Relaxed structures from a DFT study of interstitial H in amorphous InGaZnO4 of low density (5.53 g/cm³)

They can include metastable forms and reference structures, such as a clean host or a free molecule. Learned potentials proposed many of the starting structures, and made any amorphous part.

A periodic cell (Ga24HIn24O96Zn24, charge +1), relaxed in HSE06:
169
Lattice="13.157 0 0 0 13.157 0 0 0 13.157" pbc="T T T"
O 10.542 9.844 0.075
O 7.932 12.305 0.193
Zn 3.608 12.938 0.33
O 8.666 4.98 0.398
In 4.858 8.451 0.423
Zn 0.448 13.06 0.366
Zn 4.998 2.9 0.647
O 2.608 4.775 0.563
O 3.399 1.676 0.661
O 6.491 1.736 0.655
In 7.978 3.098 0.722
Ga 9.502 13.152 0.716
In 2.256 10.228 0.797
O 10.79 6.913 0.89
Zn 9.46 8.453 0.904
In 6.862 6.205 1.146
Ga 12.077 10.235 1.075
In 6.241 11.45 1.076
O 4.083 11.508 1.54
O 12.462 11.974 1.52
O 0.776 6.395 1.552
O 3.204 8.539 1.571
O 5.888 4.413 1.696
Ga 0.22 2.428 1.765
In 9.952 5.343 2.017
O 11.726 3.024 2.22
Zn 12.38 7.201 2.236
O 5.884 7.768 2.224
O 1.063 0.882 2.329
Ga 2.014 5.285 2.273
O 10.006 0.371 2.37
Zn 2.751 1.93 2.503
O 11.918 9.088 2.548
H 11.873 3.923 2.601
O 1.439 3.525 2.726
O 1.437 10.66 2.656
O 8.891 3.607 2.768
O 8.192 6.296 2.765
O 9.077 8.913 2.779
O 6.698 10.87 2.944
Zn 10.158 2.145 3.085
O 3.549 5.779 3.18
O 4.331 2.753 3.266
Ga 4.887 4.511 3.256
O 11.624 5.457 3.282
In 4.019 7.999 3.402
Zn 3.712 11.831 3.439
In 0.329 12.326 3.369
In 7.399 8.231 3.717
Ga 10.552 9.365 3.778
O 5.032 0 4.077
Zn 9.971 12.716 4.13
O 2.031 7.955 4.201
Ga 1.837 9.809 4.235
Ga 6.632 12.141 4.229
O 3.68 10.053 4.338
In 7.983 4.988 4.362
O 2.164 12.516 4.487
O 8.054 0.05 4.582
Ga 4.674 1.671 4.748
O 10.174 10.899 4.689
O 5.886 4.955 4.75
O 12.117 12.99 4.83
Zn 1.528 3.275 4.901
Ga 12.339 4.836 4.889
O 5.61 8.215 4.876
O 10.209 1.646 4.959
O 1.05 5.201 4.997
O 12.75 3.006 5.222
O 11.052 8.365 5.248
O 0.454 10.379 5.248
O 8.178 6.903 5.332
O 2.888 1.978 5.395
Ga 1.879 6.77 5.59
In 8.253 1.745 5.709
Ga 11.877 1.459 5.83
O 6.023 2.155 5.834
Zn 5.424 6.581 5.828
Zn 5.008 9.943 5.754
O 6.455 11.153 5.752
Ga 2.219 0.34 5.996
O 8.261 3.802 5.98
Zn 12.719 8.908 6.064
O 11.495 5.643 6.266
O 3.531 6.491 6.348
Zn 12.909 11.84 6.311
In 9.922 7.042 6.427
Zn 10.132 10.441 6.522
O 0.673 7.541 6.728
O 0.577 0.378 6.85
In 6.387 3.878 6.916
Zn 7.205 12.204 7.102
O 11.936 10.565 7.512
O 8.179 0.807 7.565
O 11.225 1.42 7.614
O 5.967 5.841 7.61
O 4.451 10.249 7.632
O 3.099 13.128 7.596
O 9.71 8.81 7.668
In 12.984 5.943 7.797
O 8.802 11.291 7.768
O 6.94 8.562 8.068
O 8.99 6.037 8.162
Ga 4.315 11.965 8.322
Zn 9.755 13.149 8.297
In 3.612 6.052 8.359
Ga 7.337 6.761 8.483
O 5.934 12.807 8.452
O 1.627 5.541 8.568
Ga 8.375 9.71 8.606
O 0.688 2.592 8.688
O 6.684 2.977 8.705
Ga 12.005 2.649 8.772
O 11.671 4.458 8.783
O 11.615 7.126 8.789
Zn 11.33 8.978 8.801
Ga 5.265 9.103 8.793
In 1.511 0.729 8.88
Ga 6.939 1.149 9.046
Ga 10.471 5.76 9.243
Zn 12.278 11.544 9.225
O 3.925 4.269 9.302
O 4.032 7.851 9.399
Zn 1.917 3.885 9.511
O 0.691 12.303 9.827
O 10.63 12.4 9.82
O 3.704 11.75 10.08
O 6.059 9.893 10.204
O 7.151 6.92 10.299
O 8.217 0.667 10.374
In 5.528 3.522 10.385
O 8.861 9.696 10.406
O 11.517 2.266 10.529
O 1.468 9.298 10.515
O 11.851 9.873 10.461
O 2.625 1.443 10.585
O 5.721 1.437 10.602
Zn 4.176 0.364 10.768
Ga 2.932 8.26 10.867
Zn 1.915 11.271 10.852
O 10.066 5.902 11.028
In 10.139 0.938 11.13
O 1.167 4.038 11.344
In 7.312 8.752 11.434
In 10.246 10.891 11.433
Ga 13.1 8.953 11.487
Zn 4.94 10.826 11.45
In 8.105 5.643 11.613
O 7.1 3.908 11.682
O 2.678 6.631 11.693
Zn 12.539 3.205 11.815
O 12.734 7.183 11.761
In 7.012 0.642 12.118
O 4.273 3.736 12.1
O 3.621 9.457 12.128
In 2.351 2.626 12.27
Ga 11.267 6.235 12.38
O 5.237 12.531 12.395
O 10.657 12.614 12.521
Ga 3.881 5.484 12.554
In 0.929 5.766 12.638
O 5.325 6.552 12.836
O 1.96 12.037 12.77
O 12.168 4.739 12.896
O 8.06 7.512 12.943
O 6.267 9.802 12.948
O 9.18 1.649 12.951
O 0.375 1.93 13.128
O 0.321 9.651 13.154

A periodic cell (Ga24HIn24O96Zn24, charge +1), relaxed in r2SCAN:
169
Lattice="13.157 0 0 0 13.157 0 0 0 13.157" pbc="T T T"
O 9.483 1.8 0.04
O 10.483 9.81 0.086
O 7.907 12.385 0.108
Zn 3.533 12.936 0.313
O 8.81 4.902 0.379
In 4.835 8.463 0.392
Zn 0.405 13.099 0.365
H 10.294 2.158 0.473
O 2.566 4.768 0.563
O 3.351 1.662 0.667
O 6.491 1.714 0.653
Zn 4.948 2.861 0.66
In 2.219 10.219 0.761
Ga 9.495 13.029 0.778
In 7.855 3.178 0.912
O 10.81 6.9 0.88
Zn 9.451 8.342 0.97
In 6.206 11.483 1.03
In 6.896 6.24 1.146
Ga 12.034 10.22 1.063
O 3.148 8.51 1.521
O 4.036 11.498 1.509
O 12.391 11.983 1.48
O 0.721 6.404 1.56
O 5.948 4.367 1.671
In 10.511 4.846 1.678
Ga 0.03 2.472 1.763
O 11.433 2.867 1.858
O 5.85 7.822 2.187
O 0.935 0.92 2.309
Ga 1.962 5.286 2.29
Zn 12.314 7.21 2.305
O 9.821 0.276 2.459
Zn 2.635 1.948 2.485
O 11.918 9.112 2.564
O 1.386 10.658 2.623
O 1.327 3.529 2.685
O 8.159 6.362 2.732
O 8.912 3.56 2.786
O 9.052 8.981 2.771
O 6.74 10.957 2.884
Zn 10.187 2.081 3.127
O 3.553 5.765 3.131
O 4.284 2.765 3.19
Ga 4.91 4.512 3.236
O 11.582 5.586 3.306
In 0.279 12.32 3.34
In 4.01 7.994 3.36
Zn 3.692 11.847 3.407
In 7.415 8.173 3.719
Ga 10.534 9.344 3.786
O 5.023 0.018 4.025
O 2.006 7.943 4.145
Ga 1.811 9.796 4.195
Ga 6.605 12.143 4.229
Zn 9.943 12.684 4.233
In 8.117 5.013 4.261
O 3.655 10.062 4.292
O 2.147 12.556 4.427
Ga 4.666 1.695 4.689
O 5.933 4.959 4.711
O 10.169 10.869 4.718
Ga 12.33 4.812 4.788
O 12.084 12.949 4.826
O 8.037 13.111 4.833
Zn 1.522 3.268 4.854
O 1.059 5.187 4.909
O 5.589 8.221 4.859
O 10.227 1.602 4.984
O 12.747 2.968 5.129
O 11.071 8.337 5.242
O 0.466 10.377 5.258
O 2.887 2 5.362
O 8.182 6.894 5.359
Ga 1.871 6.755 5.537
In 8.271 1.793 5.724
Zn 4.954 9.923 5.737
O 6.386 11.134 5.739
Ga 11.927 1.43 5.84
O 6.027 2.169 5.775
Zn 5.435 6.58 5.786
O 8.299 3.847 5.945
Ga 2.209 0.357 5.953
Zn 12.723 8.892 6.046
O 11.5 5.55 6.23
O 3.524 6.461 6.288
Zn 12.89 11.829 6.305
In 9.952 7.01 6.431
Zn 10.108 10.432 6.534
O 0.677 7.52 6.693
O 0.543 0.422 6.79
In 6.396 3.927 6.834
Zn 7.232 12.27 6.987
O 11.92 10.571 7.508
O 8.209 0.876 7.612
O 11.23 1.401 7.626
O 5.914 5.86 7.595
O 4.396 10.264 7.611
O 3.067 13.142 7.566
In 12.973 5.899 7.738
O 9.659 8.825 7.652
O 8.776 11.327 7.753
O 6.902 8.559 8.04
O 8.945 6.003 8.136
Zn 9.777 13.14 8.246
In 3.603 6.049 8.316
Ga 4.324 11.997 8.282
O 5.953 12.833 8.384
Ga 7.307 6.759 8.467
O 1.603 5.571 8.589
O 11.542 7.128 8.622
Ga 8.316 9.736 8.576
O 0.658 2.639 8.664
O 6.641 3.026 8.662
In 1.471 0.76 8.847
Ga 11.974 2.661 8.779
O 11.652 4.466 8.817
Zn 11.275 8.976 8.782
Ga 5.231 9.114 8.758
Ga 6.919 1.198 9.009
Ga 10.433 5.771 9.207
Zn 12.256 11.534 9.208
O 3.86 4.293 9.345
O 4.013 7.853 9.377
Zn 1.872 3.919 9.542
O 0.654 12.324 9.808
O 10.586 12.371 9.809
O 3.681 11.785 10.044
O 6.048 9.909 10.164
O 7.114 6.867 10.292
In 5.501 3.564 10.371
O 8.833 9.67 10.373
O 11.82 9.859 10.434
O 8.186 0.819 10.451
O 5.632 1.448 10.525
O 11.49 2.275 10.544
O 1.455 9.319 10.477
O 2.539 1.501 10.581
Zn 4.069 0.404 10.738
Ga 2.915 8.264 10.84
Zn 1.892 11.287 10.822
O 10.039 5.995 10.98
In 10.147 0.889 11.096
O 1.069 4.099 11.361
In 7.281 8.713 11.404
Ga 13.092 8.96 11.449
Zn 4.92 10.838 11.401
In 10.201 10.841 11.436
In 8.109 5.591 11.629
O 7.063 3.867 11.719
O 2.665 6.653 11.71
O 12.733 7.172 11.666
Zn 12.479 3.243 11.835
In 6.868 0.668 12.066
O 4.245 3.721 12.118
O 3.599 9.485 12.089
In 2.283 2.674 12.3
Ga 11.225 6.34 12.332
O 5.169 12.541 12.374
O 10.61 12.599 12.524
Ga 3.863 5.484 12.567
In 0.898 5.813 12.664
O 1.899 12.049 12.741
O 5.323 6.537 12.837
O 12.003 4.761 12.947
O 8.065 7.479 12.914
O 6.255 9.825 12.901
O 0.327 1.959 13.102
O 0.277 9.634 13.13

A periodic cell (Ga24HIn24O96Zn24, charge +1), relaxed in HSE06:
169
Lattice="13.157 0 0 0 13.157 0 0 0 13.157" pbc="T T T"
O 9.483 1.798 0.049
O 10.483 9.814 0.094
O 7.876 12.406 0.126
Zn 3.54 12.944 0.309
O 8.839 4.874 0.368
In 4.816 8.476 0.396
Zn 0.416 13.103 0.362
H 10.292 2.149 0.479
O 3.364 1.681 0.641
O 6.505 1.752 0.622
Zn 4.962 2.892 0.603
O 2.569 4.782 0.554
In 2.207 10.239 0.786
Ga 9.47 13.037 0.773
In 7.866 3.188 0.932
O 10.802 6.88 0.874
Zn 9.455 8.336 0.976
In 6.193 11.478 1.027
In 6.857 6.247 1.131
Ga 12.033 10.225 1.071
O 3.153 8.55 1.537
O 4.029 11.513 1.511
O 12.41 11.983 1.477
O 0.724 6.402 1.55
O 5.938 4.374 1.658
In 10.526 4.828 1.669
Ga 0.038 2.477 1.75
O 11.442 2.864 1.852
O 5.835 7.826 2.184
O 0.949 0.931 2.296
Ga 1.968 5.291 2.277
Zn 12.306 7.2 2.288
O 9.852 0.266 2.441
Zn 2.65 1.985 2.449
O 11.888 9.105 2.558
O 1.372 10.66 2.645
O 1.326 3.538 2.673
O 8.107 6.324 2.717
O 8.916 3.554 2.787
O 9.032 8.951 2.789
O 6.727 11.021 2.88
Zn 10.191 2.068 3.121
O 3.551 5.778 3.121
O 4.265 2.794 3.222
Ga 4.906 4.525 3.227
O 11.578 5.57 3.3
In 0.294 12.347 3.328
In 4.014 8.011 3.361
Zn 3.705 11.861 3.417
In 7.409 8.113 3.712
Ga 10.514 9.349 3.785
O 5.006 0.061 4.024
In 8.106 4.988 4.25
O 2.038 7.957 4.175
Ga 1.834 9.814 4.211
Ga 6.588 12.197 4.224
Zn 9.919 12.678 4.215
O 3.674 10.07 4.29
O 2.141 12.549 4.438
Ga 4.652 1.724 4.71
O 5.938 4.96 4.694
O 10.169 10.872 4.718
O 8.03 0.001 4.781
Ga 12.328 4.817 4.79
O 12.112 12.951 4.82
Zn 1.512 3.27 4.865
O 1.054 5.19 4.909
O 5.6 8.207 4.856
O 10.227 1.588 4.984
O 12.736 2.975 5.144
O 8.21 6.864 5.328
O 11.053 8.357 5.254
O 0.508 10.351 5.307
O 2.874 1.999 5.383
Ga 1.882 6.745 5.54
In 8.276 1.785 5.737
Zn 4.982 9.924 5.73
O 6.347 11.207 5.737
Ga 11.922 1.424 5.834
O 6.018 2.188 5.79
Zn 5.424 6.559 5.784
O 8.293 3.83 5.93
Ga 2.208 0.353 5.96
Zn 12.74 8.858 6.012
O 11.506 5.581 6.223
O 3.526 6.443 6.301
Zn 12.906 11.817 6.298
In 9.945 7.008 6.418
Zn 10.126 10.411 6.535
O 0.681 7.496 6.691
O 0.552 0.408 6.803
In 6.416 3.923 6.845
Zn 7.216 12.253 7.031
O 11.914 10.589 7.527
O 8.198 0.857 7.612
O 11.229 1.392 7.619
O 5.946 5.85 7.59
O 4.424 10.253 7.616
O 3.067 13.128 7.57
In 12.967 5.897 7.74
O 9.682 8.804 7.668
O 8.774 11.3 7.748
O 8.967 6.02 8.134
O 6.918 8.556 8.062
Zn 9.778 13.125 8.24
In 3.584 6.046 8.319
Ga 4.322 11.982 8.28
O 5.942 12.832 8.422
O 1.6 5.528 8.541
Ga 7.321 6.754 8.476
Ga 8.345 9.714 8.588
O 0.642 2.606 8.69
O 6.647 3.021 8.663
O 11.589 7.119 8.683
In 1.472 0.744 8.845
Ga 11.962 2.649 8.78
O 11.638 4.453 8.784
Zn 11.328 8.972 8.766
Ga 5.236 9.097 8.766
Ga 6.921 1.2 9.021
Ga 10.447 5.771 9.207
Zn 12.248 11.54 9.233
O 3.873 4.3 9.329
O 3.997 7.846 9.366
Zn 1.872 3.9 9.526
O 0.654 12.328 9.815
O 10.572 12.373 9.82
O 3.68 11.782 10.04
O 6.022 9.87 10.192
O 7.149 6.874 10.297
In 5.504 3.575 10.357
O 8.81 9.689 10.395
O 8.181 0.833 10.466
O 5.64 1.468 10.537
O 11.461 2.278 10.545
O 1.448 9.316 10.487
O 11.818 9.856 10.451
O 2.547 1.494 10.568
Zn 4.086 0.407 10.705
Ga 2.909 8.266 10.838
Zn 1.892 11.287 10.823
O 10.054 5.97 10.982
In 10.138 0.882 11.097
O 1.081 4.094 11.358
In 7.273 8.709 11.416
Zn 4.906 10.834 11.406
In 10.203 10.828 11.441
Ga 13.092 8.962 11.466
In 8.131 5.599 11.638
O 7.029 3.93 11.705
O 2.649 6.654 11.695
O 12.738 7.178 11.699
Zn 12.491 3.233 11.824
In 6.861 0.666 12.068
O 4.227 3.741 12.087
O 3.591 9.476 12.091
In 2.289 2.666 12.274
Ga 11.234 6.325 12.332
O 5.17 12.542 12.368
Ga 3.849 5.495 12.547
O 10.567 12.589 12.516
In 0.899 5.804 12.661
O 1.906 12.045 12.748
O 5.29 6.559 12.844
O 12.022 4.756 12.94
O 8.049 7.466 12.919
O 6.25 9.815 12.918
O 0.343 1.963 13.096
O 0.277 9.646 13.14

A periodic cell (Ga24HIn24O96Zn24, charge +1), relaxed in r2SCAN:
169
Lattice="13.157 0 0 0 13.157 0 0 0 13.157" pbc="T T T"
O 9.382 4.391 0.062
O 10.495 9.735 0.062
O 7.929 12.223 0.189
Zn 3.628 12.929 0.339
In 4.808 8.463 0.448
Zn 0.44 13.125 0.406
O 2.59 4.753 0.571
O 3.35 1.645 0.696
O 6.413 1.641 0.701
Zn 4.956 2.849 0.674
Ga 9.498 13.079 0.724
In 2.208 10.224 0.771
In 7.892 3.027 0.909
O 10.862 6.82 0.861
Zn 9.509 8.244 0.963
Ga 12.023 10.222 1.035
In 6.254 11.403 1.088
In 6.819 6.264 1.229
O 0.766 6.426 1.549
O 12.444 11.958 1.481
O 3.163 8.547 1.606
O 4.133 11.495 1.552
O 5.955 4.365 1.695
Ga 0.038 2.535 1.782
In 10.428 4.918 1.891
O 11.517 3.06 2.06
O 0.905 0.954 2.337
Ga 1.982 5.293 2.28
Zn 12.366 7.219 2.298
O 5.893 7.812 2.292
O 9.984 0.247 2.391
O 8.508 5.98 2.351
Zn 2.624 1.948 2.505
O 11.913 9.116 2.545
O 1.458 10.712 2.646
O 1.367 3.557 2.739
O 9.054 8.866 2.746
O 8.829 3.401 2.773
O 6.703 10.771 3.013
Zn 10.235 2.04 3.064
O 3.56 5.777 3.14
O 4.287 2.744 3.22
Ga 4.89 4.492 3.247
O 11.61 5.701 3.412
In 3.982 7.984 3.446
Zn 3.635 11.848 3.421
In 0.26 12.336 3.355
In 7.272 8.699 3.741
Ga 10.522 9.333 3.757
O 5.006 13.13 4.097
In 8.061 5.048 4.153
O 1.972 7.944 4.18
Ga 1.784 9.799 4.211
Zn 9.946 12.68 4.18
Ga 6.592 12.121 4.273
O 3.619 10.088 4.36
O 2.122 12.603 4.442
O 8.017 0.024 4.6
Ga 4.659 1.681 4.723
O 5.944 5.002 4.671
O 10.019 10.839 4.675
Zn 1.513 3.285 4.904
Ga 12.329 4.841 4.861
O 5.549 8.315 4.924
O 12.053 12.935 4.851
O 10.217 1.595 4.956
O 1.052 5.199 5.046
O 8.142 6.992 5.111
O 12.735 2.995 5.205
O 11.062 8.378 5.239
O 0.413 10.397 5.225
O 2.892 2.016 5.408
In 8.251 1.795 5.632
Ga 1.883 6.776 5.606
Ga 11.884 1.442 5.849
O 6.024 2.191 5.795
Zn 5.527 6.617 5.763
Zn 4.893 9.991 5.81
O 6.459 11.08 5.772
O 8.298 3.879 5.856
Ga 2.186 0.381 5.982
Zn 12.713 8.903 6.063
O 11.471 5.624 6.275
O 3.583 6.536 6.279
In 9.867 7.02 6.302
Zn 12.889 11.843 6.327
Zn 10.106 10.429 6.511
O 0.694 7.575 6.748
O 0.528 0.421 6.823
In 6.464 3.922 6.868
Zn 7.202 12.225 7.079
O 8.162 0.842 7.52
O 11.911 10.564 7.498
O 11.199 1.419 7.633
O 5.969 5.866 7.569
O 9.684 8.788 7.63
O 3.053 13.135 7.585
O 4.417 10.284 7.678
In 12.994 5.927 7.762
O 8.78 11.296 7.776
O 8.972 6.042 8.089
O 6.919 8.556 8.075
Zn 9.722 0.008 8.292
In 3.663 6.046 8.296
Ga 4.295 12.014 8.339
O 5.92 12.853 8.418
O 1.672 5.498 8.466
Ga 7.33 6.758 8.49
Ga 8.368 9.696 8.594
O 0.665 2.613 8.715
O 6.729 3.05 8.721
Zn 11.321 8.971 8.747
Ga 11.975 2.659 8.781
O 11.669 4.469 8.797
O 11.655 7.14 8.784
Ga 5.252 9.111 8.802
In 1.487 0.747 8.892
Ga 6.942 1.19 9.022
Ga 10.466 5.799 9.171
Zn 12.256 11.54 9.216
O 3.947 4.308 9.354
O 4.029 7.845 9.391
Zn 1.942 3.901 9.506
O 0.662 12.309 9.833
O 10.598 12.368 9.802
O 3.691 11.794 10.097
O 8.217 0.656 10.332
O 7.125 6.819 10.309
O 6.039 9.849 10.252
In 5.556 3.557 10.431
O 8.84 9.61 10.398
O 11.836 9.864 10.423
O 11.463 2.29 10.545
O 1.486 9.333 10.499
O 2.621 1.462 10.591
O 5.739 1.466 10.607
Zn 4.181 0.404 10.805
Ga 2.936 8.27 10.858
Zn 1.902 11.306 10.871
O 10.067 5.969 10.962
In 10.142 0.879 11.13
O 1.179 4.068 11.317
Ga 13.101 8.959 11.439
Zn 4.929 10.839 11.437
In 10.21 10.822 11.433
In 7.3 8.655 11.451
In 8.164 5.574 11.64
O 2.696 6.654 11.717
O 12.773 7.178 11.677
Zn 12.577 3.205 11.769
O 7.047 3.936 11.917
In 7.042 0.635 12.126
O 4.27 3.715 12.132
O 3.612 9.483 12.137
In 2.32 2.635 12.3
Ga 11.293 6.269 12.312
O 5.244 12.514 12.383
O 10.655 12.548 12.524
Ga 3.875 5.471 12.572
In 0.932 5.787 12.641
H 9.919 3.744 12.736
O 1.952 12.065 12.789
O 9.082 1.561 12.945
O 12.169 4.739 12.851
O 5.303 6.555 12.899
O 8.093 7.312 12.937
O 6.331 9.706 13.008
O 0.352 1.977 13.129
O 0.289 9.643 13.124

A periodic cell (Ga24HIn24O96Zn24, charge +1), relaxed in HSE06:
169
Lattice="13.157 0 0 0 13.157 0 0 0 13.157" pbc="T T T"
O 9.381 4.388 0.059
O 10.5 9.741 0.068
O 7.888 12.25 0.226
Zn 3.643 12.934 0.342
In 4.796 8.463 0.44
Zn 0.458 13.129 0.418
Zn 4.963 2.878 0.638
O 2.594 4.764 0.562
O 3.36 1.661 0.677
O 6.42 1.678 0.671
Ga 9.474 13.083 0.721
In 2.198 10.234 0.787
In 7.906 3.028 0.894
O 10.846 6.792 0.855
Zn 9.518 8.243 0.967
Ga 12.025 10.226 1.045
In 6.25 11.38 1.108
In 6.802 6.265 1.219
O 0.765 6.42 1.536
O 12.46 11.956 1.488
O 3.177 8.585 1.615
O 4.154 11.519 1.565
O 5.935 4.382 1.683
Ga 0.038 2.544 1.773
In 10.4 4.912 1.904
O 11.521 3.07 2.059
O 0.911 0.967 2.329
Ga 1.985 5.296 2.265
O 8.477 5.966 2.347
Zn 12.353 7.199 2.281
O 5.886 7.811 2.282
O 9.99 0.246 2.374
Zn 2.633 1.982 2.476
O 11.892 9.104 2.538
O 1.365 3.566 2.728
O 1.461 10.722 2.659
O 8.83 3.408 2.751
O 9.047 8.862 2.757
Zn 10.231 2.038 3.049
O 6.704 10.769 3.031
O 3.553 5.788 3.134
O 4.275 2.764 3.246
Ga 4.883 4.505 3.236
O 11.593 5.69 3.411
In 3.983 7.994 3.44
Zn 3.646 11.857 3.438
In 0.279 12.361 3.351
In 7.263 8.677 3.719
Ga 10.516 9.339 3.76
In 8.045 5.051 4.15
O 5.006 13.152 4.107
O 2 7.956 4.203
Ga 1.802 9.811 4.22
Zn 9.925 12.68 4.161
Ga 6.581 12.13 4.28
O 3.632 10.092 4.362
O 2.122 12.606 4.453
O 8 0.046 4.566
O 5.946 5.015 4.646
Ga 4.652 1.699 4.738
O 10.044 10.851 4.678
O 12.086 12.953 4.848
O 10.201 1.578 4.945
Zn 1.501 3.287 4.913
Ga 12.323 4.85 4.863
O 5.555 8.301 4.91
O 1.043 5.202 5.049
O 8.169 6.984 5.096
O 12.719 3.004 5.211
O 0.441 10.383 5.247
O 11.047 8.403 5.258
O 2.883 2.015 5.421
In 8.241 1.78 5.635
Ga 1.887 6.769 5.609
Ga 11.865 1.446 5.832
O 6.017 2.21 5.805
O 8.286 3.86 5.828
Zn 5.505 6.6 5.762
Zn 4.908 9.982 5.811
O 6.437 11.117 5.785
Ga 2.192 0.378 5.994
Zn 12.727 8.892 6.053
O 11.474 5.647 6.272
O 3.578 6.521 6.298
In 9.867 7.023 6.298
Zn 12.906 11.838 6.32
Zn 10.126 10.408 6.514
O 0.694 7.559 6.747
O 0.55 0.397 6.848
In 6.489 3.918 6.882
Zn 7.197 12.212 7.116
O 8.16 0.837 7.523
O 11.919 10.565 7.51
O 11.203 1.416 7.617
O 5.998 5.857 7.559
O 3.067 13.132 7.591
O 9.696 8.773 7.651
O 4.432 10.274 7.685
In 12.99 5.925 7.763
O 8.786 11.278 7.772
O 8.984 6.048 8.087
O 6.928 8.56 8.093
Zn 9.73 0.001 8.283
In 3.642 6.043 8.304
Ga 4.298 12.002 8.339
O 1.665 5.472 8.441
O 5.917 12.85 8.449
Ga 7.342 6.76 8.487
Ga 8.387 9.687 8.603
O 0.658 2.583 8.736
O 6.735 3.046 8.724
Zn 11.351 8.958 8.747
Ga 11.973 2.645 8.778
O 11.662 4.453 8.769
O 11.674 7.123 8.811
Ga 5.252 9.098 8.812
In 1.494 0.729 8.893
Ga 6.946 1.19 9.033
Ga 10.473 5.786 9.167
Zn 12.254 11.538 9.233
O 3.962 4.318 9.343
O 4.014 7.84 9.384
Zn 1.94 3.887 9.494
O 0.663 12.309 9.84
O 10.593 12.37 9.808
O 3.691 11.786 10.091
O 8.209 0.659 10.35
O 7.151 6.836 10.303
O 6.015 9.819 10.274
In 5.562 3.563 10.424
O 8.819 9.635 10.415
O 11.835 9.855 10.437
O 11.448 2.279 10.54
O 1.479 9.328 10.512
O 2.627 1.449 10.586
O 5.746 1.483 10.612
Zn 4.197 0.401 10.781
Ga 2.929 8.269 10.857
Zn 1.904 11.306 10.874
O 10.075 5.946 10.958
In 10.131 0.873 11.13
O 1.197 4.058 11.315
Zn 4.915 10.838 11.442
In 10.218 10.811 11.434
In 7.294 8.659 11.458
Ga 13.101 8.956 11.457
In 8.173 5.592 11.632
O 2.684 6.653 11.707
O 12.772 7.182 11.707
Zn 12.591 3.185 11.755
O 7.036 3.982 11.899
In 7.027 0.629 12.129
O 4.262 3.731 12.106
O 3.604 9.474 12.14
In 2.33 2.625 12.28
Ga 11.297 6.249 12.311
O 5.237 12.521 12.367
O 10.608 12.536 12.516
Ga 3.866 5.478 12.556
In 0.932 5.774 12.634
H 9.921 3.747 12.737
O 12.186 4.73 12.821
O 1.965 12.057 12.806
O 9.08 1.561 12.941
O 5.283 6.566 12.903
O 8.079 7.312 12.934
O 6.323 9.701 13.02
O 0.367 1.98 13.129
O 0.29 9.653 13.134
